Relaxed structures from a DFT study of CF4 adsorbed on Si(100)-(2×1), with one H on each dimer atom

They can include metastable forms and reference structures, such as a clean host or a free molecule. Learned potentials proposed many of the starting structures, and made any amorphous part.

A slab (CF4H24Si56), relaxed in r2SCAN+rVV10 with the first 32 atoms held:
85
Lattice="10.8715 0 0 0 10.8715 0 0 0 27" pbc="T T F"
H 0.806 0.806 5.006
H 6.239 0.804 5
H 1.912 1.912 5.006
H 7.35 1.914 5
H 3.524 3.524 5.006
H 8.957 3.522 5
H 4.63 4.63 5.006
H 10.068 4.632 5
H 0.804 6.239 5
H 6.242 6.242 5.006
H 7.348 7.348 5.006
H 1.914 7.35 5
H 3.522 8.957 5
H 8.959 8.959 5.006
H 4.632 10.068 5
H 10.066 10.066 5.006
Si 0 0 5.928
Si 5.436 0 5.928
Si 2.718 2.718 5.928
Si 8.154 2.718 5.928
Si 0 5.436 5.928
Si 5.436 5.436 5.928
Si 2.718 8.154 5.928
Si 8.154 8.154 5.928
Si 4.077 1.359 7.287
Si 9.513 1.359 7.287
Si 1.359 4.077 7.287
Si 6.795 4.077 7.287
Si 4.077 6.795 7.287
Si 9.513 6.795 7.287
Si 1.359 9.513 7.287
Si 6.795 9.513 7.287
Si 8.13 0.025 8.644
Si 5.46 2.695 8.643
Si 10.847 2.741 8.643
Si 8.177 5.411 8.643
Si 2.696 5.459 8.643
Si 0.023 8.132 8.643
Si 5.413 8.177 8.643
Si 2.741 10.849 8.643
Si 1.357 1.359 9.916
Si 4.079 4.077 9.917
Si 6.794 6.793 9.915
Si 9.513 9.514 9.917
Si 6.796 1.361 10.086
Si 9.51 4.074 10.085
Si 1.359 6.795 10.083
Si 4.078 9.514 10.082
Si -0.001 0.002 11.235
Si 2.718 2.717 11.228
Si 5.437 5.435 11.235
Si 8.153 8.152 11.228
Si 5.437 0.002 11.484
Si 8.153 2.717 11.494
Si 10.869 5.434 11.481
Si 2.719 8.155 11.481
Si 9.591 1.281 12.735
Si 4 1.438 12.722
Si 1.433 3.999 12.718
Si 6.716 4.155 12.734
Si 4.153 6.721 12.722
Si 9.435 6.869 12.719
Si 6.873 9.435 12.72
Si 1.286 9.589 12.722
Si 2.215 0.506 13.942
Si 0.515 2.21 13.945
Si 4.916 3.233 13.942
Si 3.216 4.935 13.937
Si 7.645 5.95 13.945
Si 5.941 7.651 13.941
Si 10.371 8.652 13.937
Si 8.668 10.35 13.94
H 2.594 0.128 15.336
H 0.157 2.595 15.341
H 5.266 2.859 15.343
H 2.837 5.311 15.331
H 8.028 5.588 15.342
H 5.564 8.031 15.335
H 10.745 8.275 15.332
H 8.291 10.694 15.342
F 8.093 2.657 15.613
C 7.962 2.402 16.91
F 6.98 1.534 17.091
F 9.092 1.896 17.373
F 7.684 3.525 17.55

A slab (CF4H24Si56), relaxed in r2SCAN+rVV10 with the first 32 atoms held:
85
Lattice="10.8715 0 0 0 10.8715 0 0 0 27" pbc="T T F"
H 0.806 0.806 5.006
H 6.239 0.804 5
H 1.912 1.912 5.006
H 7.35 1.914 5
H 3.524 3.524 5.006
H 8.957 3.522 5
H 4.63 4.63 5.006
H 10.068 4.632 5
H 0.804 6.239 5
H 6.242 6.242 5.006
H 7.348 7.348 5.006
H 1.914 7.35 5
H 3.522 8.957 5
H 8.959 8.959 5.006
H 4.632 10.068 5
H 10.066 10.066 5.006
Si 0 0 5.928
Si 5.436 0 5.928
Si 2.718 2.718 5.928
Si 8.154 2.718 5.928
Si 0 5.436 5.928
Si 5.436 5.436 5.928
Si 2.718 8.154 5.928
Si 8.154 8.154 5.928
Si 4.077 1.359 7.287
Si 9.513 1.359 7.287
Si 1.359 4.077 7.287
Si 6.795 4.077 7.287
Si 4.077 6.795 7.287
Si 9.513 6.795 7.287
Si 1.359 9.513 7.287
Si 6.795 9.513 7.287
Si 8.131 0.023 8.643
Si 5.459 2.695 8.643
Si 10.849 2.74 8.644
Si 8.177 5.413 8.644
Si 2.695 5.46 8.643
Si 0.025 8.131 8.644
Si 5.412 8.177 8.644
Si 2.742 10.848 8.644
Si 1.359 1.358 9.919
Si 4.078 4.079 9.917
Si 6.794 6.795 9.918
Si 9.515 9.513 9.917
Si 6.794 1.358 10.084
Si 9.514 4.077 10.084
Si 1.363 6.798 10.085
Si 4.076 9.511 10.086
Si 2.719 2.719 11.231
Si 5.434 5.437 11.236
Si 8.155 8.155 11.231
Si 0.002 10.87 11.236
Si 8.153 2.717 11.483
Si 0.003 5.439 11.483
Si 2.719 8.155 11.494
Si 5.435 10.87 11.486
Si 9.588 1.282 12.723
Si 4 1.437 12.724
Si 1.438 4.003 12.722
Si 6.719 4.151 12.723
Si 4.156 6.718 12.736
Si 9.439 6.873 12.721
Si 6.873 9.435 12.724
Si 1.282 9.59 12.736
Si 2.206 0.518 13.944
Si 0.503 2.218 13.939
Si 4.931 3.223 13.944
Si 3.227 4.923 13.948
Si 7.654 5.938 13.939
Si 5.955 7.641 13.944
Si 10.36 8.661 13.948
Si 8.659 10.366 13.944
H 2.58 0.168 15.345
H 0.128 2.595 15.334
H 5.309 2.843 15.338
H 2.845 5.287 15.344
H 8.032 5.563 15.334
H 5.604 8.014 15.346
H 10.722 8.28 15.344
H 8.279 10.743 15.337
F 2.785 8.213 15.727
C 2.982 8.439 17.021
F 3.928 9.351 17.172
F 3.353 7.314 17.61
F 1.857 8.874 17.565

A slab (CF4H24Si56), relaxed in r2SCAN+rVV10 with the first 32 atoms held:
85
Lattice="10.8715 0 0 0 10.8715 0 0 0 27" pbc="T T F"
H 0.806 0.806 5.006
H 6.239 0.804 5
H 1.912 1.912 5.006
H 7.35 1.914 5
H 3.524 3.524 5.006
H 8.957 3.522 5
H 4.63 4.63 5.006
H 10.068 4.632 5
H 0.804 6.239 5
H 6.242 6.242 5.006
H 7.348 7.348 5.006
H 1.914 7.35 5
H 3.522 8.957 5
H 8.959 8.959 5.006
H 4.632 10.068 5
H 10.066 10.066 5.006
Si 0 0 5.928
Si 5.436 0 5.928
Si 2.718 2.718 5.928
Si 8.154 2.718 5.928
Si 0 5.436 5.928
Si 5.436 5.436 5.928
Si 2.718 8.154 5.928
Si 8.154 8.154 5.928
Si 4.077 1.359 7.287
Si 9.513 1.359 7.287
Si 1.359 4.077 7.287
Si 6.795 4.077 7.287
Si 4.077 6.795 7.287
Si 9.513 6.795 7.287
Si 1.359 9.513 7.287
Si 6.795 9.513 7.287
Si 8.131 0.023 8.644
Si 5.459 2.695 8.643
Si 10.849 2.741 8.643
Si 8.177 5.413 8.643
Si 2.695 5.46 8.644
Si 0.024 8.131 8.644
Si 5.412 8.177 8.643
Si 2.741 10.848 8.644
Si 1.359 1.358 9.918
Si 4.078 4.079 9.917
Si 6.794 6.795 9.917
Si 9.515 9.514 9.918
Si 6.795 1.359 10.083
Si 9.514 4.078 10.083
Si 1.361 6.797 10.086
Si 4.075 9.51 10.086
Si 2.718 2.719 11.229
Si 5.436 5.438 11.235
Si 8.154 8.154 11.23
Si 0.002 10.87 11.236
Si 8.155 2.719 11.482
Si 0.002 5.438 11.484
Si 2.718 8.154 11.494
Si 5.435 10.87 11.482
Si 9.589 1.284 12.723
Si 4 1.435 12.719
Si 1.438 4.001 12.723
Si 6.721 4.153 12.722
Si 4.156 6.717 12.734
Si 9.436 6.873 12.721
Si 6.87 9.435 12.722
Si 1.282 9.591 12.736
Si 2.211 0.517 13.944
Si 0.506 2.216 13.942
Si 4.934 3.219 13.938
Si 3.232 4.919 13.943
Si 7.651 5.941 13.941
Si 5.951 7.645 13.945
Si 10.354 8.665 13.943
Si 8.655 10.369 13.94
H 2.598 0.162 15.34
H 0.129 2.595 15.336
H 5.311 2.839 15.333
H 2.858 5.272 15.344
H 8.032 5.564 15.335
H 5.59 8.024 15.343
H 10.703 8.284 15.343
H 8.277 10.745 15.335
F 2.683 8.139 15.644
C 2.464 8.066 16.952
F 1.695 7.022 17.212
F 1.862 9.171 17.359
F 3.62 7.933 17.581
